Relaxed structures from a DFT study of Tl on Ge's site at the intrinsic stacking fault on (111) in Ge (Fd-3m)

They can include metastable forms, forms that only their symmetry keeps from distorting, and reference structures, such as a clean host or a free molecule. Many lattices were held, and may come from another functional. Learned potentials proposed many of the starting structures, and made any amorphous part.

A periodic cell with the fault and a point defect at one site (191 Ge and 1 Tl atoms, charge -1), relaxed in r2SCAN:
192
Lattice="12.0491 -6.9566 0 0 13.9131 0 0 0 26.2725" pbc="T T T"
Ge 6.023 -3.477 2.436
Ge 10.046 -3.486 2.432
Ge 4.008 0 2.432
Ge 8.034 0 2.44
Ge 2.005 3.47 2.432
Ge 6.028 3.48 2.436
Ge 10.047 3.486 2.432
Ge 0.001 6.953 2.436
Ge 4.018 6.957 2.44
Ge 8.043 6.957 2.432
Ge 2.004 10.443 2.432
Ge 0.002 0 2.566
Ge 8.034 -4.637 3.254
Ge 2.014 -1.161 3.299
Ge 6.02 -1.156 3.255
Ge 10.043 -1.167 3.255
Ge 0.002 2.323 3.299
Ge 4.018 2.319 3.253
Ge 8.041 2.324 3.255
Ge 2.01 5.79 3.254
Ge 6.033 5.801 3.255
Ge 10.039 5.796 3.299
Ge 0.001 9.275 3.253
Ge 4.012 9.28 3.255
Ge 8.034 -4.637 5.715
Ge 2.03 -1.171 5.746
Ge 6.024 -1.16 5.717
Ge 10.042 -1.157 5.717
Ge 0 2.346 5.745
Ge 4.014 2.319 5.715
Ge 8.03 2.322 5.717
Ge 2.005 5.8 5.717
Ge 6.024 5.796 5.717
Ge 10.018 5.786 5.745
Ge -0.001 9.278 5.715
Ge 4.018 9.278 5.717
Ge 10.042 -5.796 6.539
Ge 8.034 -2.317 6.535
Ge 2.007 1.16 6.539
Ge 6.024 1.16 6.535
Ge 10.04 1.163 6.535
Ge 4.014 4.639 6.535
Ge 2.009 8.119 6.535
Ge 6.025 8.116 6.535
Ge 0 11.597 6.539
Ge 4.03 -2.325 6.562
Ge 8.019 4.632 6.562
Ge 0 4.655 6.562
Ge 10.036 -5.795 8.994
Ge 4.023 -2.323 9.011
Ge 8.031 -2.317 8.993
Ge 12.046 -2.306 9.011
Ge 2.007 1.162 8.994
Ge 6.021 1.16 8.993
Ge 10.038 1.162 8.993
Ge 4.012 4.639 8.993
Ge 8.02 4.634 9.011
Ge 12.046 4.637 8.994
Ge 2.005 8.119 8.993
Ge 6.022 8.117 8.993
Ge 12.047 -6.955 9.816
Ge 6.03 -3.481 9.828
Ge 10.039 -3.475 9.819
Ge 4.015 0.002 9.819
Ge 8.03 0.002 9.817
Ge 12.047 0.011 9.828
Ge 2.006 3.481 9.819
Ge 6.015 3.476 9.828
Ge 10.038 3.48 9.819
Ge 4.014 6.959 9.817
Ge 8.03 6.958 9.819
Ge 2.007 10.436 9.819
Ge 12.047 -6.954 12.292
Ge 6.026 -3.478 12.3
Ge 10.037 -3.476 12.293
Ge 4.015 0.004 12.293
Ge 8.031 0.002 12.293
Ge 12.047 0.006 12.3
Ge 2.008 3.48 12.293
Ge 6.019 3.479 12.3
Ge 10.04 3.48 12.293
Ge 4.014 6.959 12.293
Ge 8.031 6.96 12.293
Ge 2.005 10.436 12.293
Ge 10.039 -5.796 13.122
Ge 4.012 -2.317 13.115
Ge 8.032 -2.316 13.124
Ge 12.046 -2.318 13.115
Ge 2.005 1.161 13.121
Ge 6.022 1.159 13.124
Ge 10.036 1.162 13.124
Ge 4.012 4.641 13.124
Ge 8.031 4.64 13.115
Ge 12.046 4.64 13.121
Ge 2.007 8.119 13.124
Ge 6.021 8.115 13.124
Ge 10.04 -5.796 15.597
Ge 4.011 -2.315 15.587
Ge 8.032 -2.317 15.598
Ge 2.007 1.161 15.597
Ge 6.024 1.16 15.598
Ge 10.039 1.161 15.599
Ge -0.001 4.634 15.587
Ge 4.015 4.64 15.598
Ge 8.036 4.642 15.587
Ge 2.008 8.117 15.598
Ge 6.023 8.117 15.598
Ge -0.001 11.596 15.597
Ge 6.017 -3.472 16.41
Ge 10.042 -3.477 16.42
Ge 0 0.002 16.424
Ge 4.015 0.001 16.42
Ge 8.032 0.002 16.423
Ge 2.006 3.48 16.42
Ge 6.031 3.484 16.41
Ge 10.04 3.482 16.42
Ge 0 6.95 16.41
Ge 4.016 6.958 16.423
Ge 8.034 6.957 16.42
Ge 2.008 10.438 16.42
Ge 6.012 -3.471 18.862
Ge 10.041 -3.481 18.876
Ge 0 0 18.881
Ge 4.014 0.001 18.875
Ge 8.033 0 18.879
Ge 2.008 3.475 18.875
Ge 6.037 3.485 18.862
Ge 10.043 3.479 18.875
Ge 0 6.942 18.862
Ge 4.016 6.956 18.879
Ge 8.035 6.958 18.875
Ge 2.006 10.436 18.875
Ge 8.017 -4.628 19.671
Ge 2.008 -1.159 19.706
Ge 6.022 -1.157 19.696
Ge 10.041 -1.164 19.696
Ge 0.001 2.318 19.706
Ge 4.033 2.328 19.671
Ge 8.037 2.321 19.696
Ge 2.009 5.793 19.696
Ge 6.028 5.8 19.696
Ge 10.042 5.797 19.705
Ge 0 9.257 19.671
Ge 4.013 9.277 19.696
Ge 8.017 -4.629 22.121
Ge 4.035 2.327 22.121
Ge 0.001 9.255 22.121
Ge 2.004 -1.157 22.167
Ge 6.024 -1.157 22.157
Ge 10.041 -1.165 22.157
Ge 0.002 2.311 22.167
Ge 8.039 2.319 22.157
Ge 2.012 5.792 22.157
Ge 6.029 5.8 22.157
Ge 10.049 5.799 22.167
Ge 4.013 9.275 22.157
Ge 10.008 -5.778 22.957
Ge 4.016 -2.318 22.978
Ge 8.029 -2.32 22.973
Ge 2.045 1.178 22.957
Ge 6.029 1.164 22.973
Ge 10.046 1.154 22.973
Ge 0.002 4.633 22.978
Ge 4.025 4.636 22.973
Ge 8.038 4.639 22.978
Ge 2.007 8.11 22.974
Ge 6.024 8.121 22.973
Ge 0.002 11.553 22.957
Ge 9.941 -5.74 25.392
Ge 4.006 -2.312 25.439
Ge 8.013 -2.299 25.437
Ge 10.035 1.129 25.437
Ge 2.112 1.217 25.392
Ge 6.056 1.166 25.437
Ge 0.002 4.621 25.439
Ge 8.048 4.645 25.439
Ge 4.04 4.658 25.437
Ge 2.018 8.086 25.437
Ge 5.997 8.123 25.437
Ge 0.002 11.476 25.392
Ge 6.016 -3.473 26.247
Ge 10.009 -3.46 26.238
Ge 4.054 0.02 26.237
Ge 10.044 3.437 26.237
Ge 2.046 3.497 26.237
Ge 6.039 3.484 26.246
Ge 0.002 6.943 26.246
Ge 8 6.977 26.237
Ge 2.01 10.395 26.237
Tl 0.002 -0.001 26.251
Ge 8.036 -0.001 26.25
Ge 4.019 6.956 26.25
